Relaxed structures from a DFT study of the aqueous cleavage of the Ge-N bond of Ge(OH)3-NHGe(OH)3 (a cluster model of the oxidised surface of a nitride of Ge) by H2O2 (keeping its O-O bond); 3 further explicit waters

They can include metastable forms and fragments. Learned potentials proposed many of the starting structures.

The reactants' complex (2 Ge, 15 H, 1 N and 11 O atoms, singlet), relaxed in B3LYP-D4 in a continuum of water:
29
pbc="F F F"
O 1.912 1.711 1.673
Ge 1.711 0.069 1.039
O 0.424 -0.695 2.019
O 3.308 -0.641 1.384
N 1.305 -0.081 -0.729
Ge -0.262 0.23 -1.598
O -0.326 1.974 -2.017
O -0.377 -0.715 -3.089
O -1.667 -0.203 -0.587
O -1.966 1.558 1.469
O -1.476 1.081 2.736
O -0.091 3.204 0.479
O -0.9 -2.578 0.493
O -0.156 -3.285 -2.137
H 1.238 2.32 1.287
H 0.001 -1.462 1.557
H 3.368 -1.57 1.107
H 2.124 0.001 -1.335
H -1.128 2.226 -2.503
H -0.289 -1.678 -2.86
H -1.789 0.41 0.184
H -1.304 2.255 1.199
H -0.799 0.396 2.473
H -0.153 2.942 -0.47
H -0.152 4.171 0.505
H -1.579 -3.122 0.921
H -1.372 -1.789 0.127
H -0.373 -3.144 -1.186
H 0.767 -3.583 -2.141

The products' complex (2 Ge, 15 H, 1 N and 11 O atoms, singlet), relaxed in B3LYP-D4 in a continuum of water:
29
pbc="F F F"
O -1.249 0.396 1.314
Ge 0.309 1.234 1.474
O 0.841 1.988 -0.05
O -0.045 2.486 2.701
N 1.615 0.024 1.921
Ge 1.089 -2.079 -1.271
O -0.288 -3.048 -0.759
O 1.994 -2.931 -2.534
O 2.314 -1.684 -0.083
O 0.315 -0.576 -1.972
O 1.313 0.447 -2.198
O -1.157 -2.311 1.662
O -2.042 0.587 -1.256
O -1.232 3.224 -1.235
H -1.625 0.461 0.396
H 0.126 2.563 -0.442
H 0.756 2.941 3.008
H 1.331 -0.546 2.723
H -0.635 -2.778 0.141
H 1.422 -3.265 -3.245
H 2.005 -1.052 0.642
H -2.827 0.141 -1.61
H 1.196 1.019 -1.386
H -1.234 -1.327 1.596
H 2.491 0.491 2.172
H -2.053 -2.625 1.855
H -1.693 2.357 -1.312
H -1.779 3.751 -0.634
H -1.259 0.109 -1.619

An intermediate (2 Ge, 15 H, 1 N and 11 O atoms, singlet), relaxed in B3LYP-D4 in a continuum of water:
29
pbc="F F F"
O -4.82 -1.723 -0.953
Ge -3.072 -1.52 -0.809
O -2.408 -2.377 -2.204
O -2.513 -2.082 0.773
N -2.452 0.271 -0.955
Ge -0.382 0.515 -0.869
O -0.314 -0.574 -2.317
O -0.724 2.278 -0.969
O -0.44 -0.303 0.735
O 2.282 -0.306 -1.115
O 1.491 0.886 -0.895
O 2.089 -1.072 1.469
O 2.58 2.588 0.912
O 3.245 0.879 2.918
H -5.297 -1.482 -0.141
H -1.559 -1.931 -2.441
H -1.69 -1.569 0.98
H -2.786 0.679 -1.836
H 0.612 -0.829 -2.478
H 0.096 2.796 -1.015
H -2.865 0.84 -0.206
H 2.347 -0.684 -0.198
H 3.332 3.021 0.48
H 2.269 -1.963 1.803
H 0.454 -0.573 1.06
H 2.214 1.964 0.234
H 3.035 1.577 2.244
H 2.537 -0.434 2.087
H 2.738 1.126 3.707

An intermediate (2 Ge, 15 H, 1 N and 11 O atoms, singlet), relaxed in B3LYP-D4 in a continuum of water:
29
pbc="F F F"
O -3.595 0.392 0.166
Ge -2.03 -0.058 -0.565
O -1.525 1.501 -1.328
O -2.266 -1.317 -1.792
N -0.745 -0.537 0.611
Ge 0.727 -1.607 0.287
O 1.939 -1.251 -1.034
O 1.153 -2.849 1.538
O -0.231 -2.755 -0.84
O 1.885 -0.382 1.39
O 1.459 -0.355 2.775
O 1.756 1.956 0.451
O -0.555 3.076 0.778
O 1.227 1.291 -1.977
H -4.033 -0.364 0.589
H -2.189 1.878 -1.929
H -1.55 -1.992 -1.626
H -0.562 0.189 1.304
H 2.768 -0.905 -0.666
H 0.634 -3.656 1.399
H 0.359 -3.249 -1.428
H 1.628 1.748 -0.549
H 1.468 -1.307 3
H 1.805 1.013 0.91
H 0.874 2.395 0.712
H -1.004 2.626 0.025
H -1.062 2.82 1.564
H 1.415 0.333 -1.848
H 0.249 1.368 -1.915
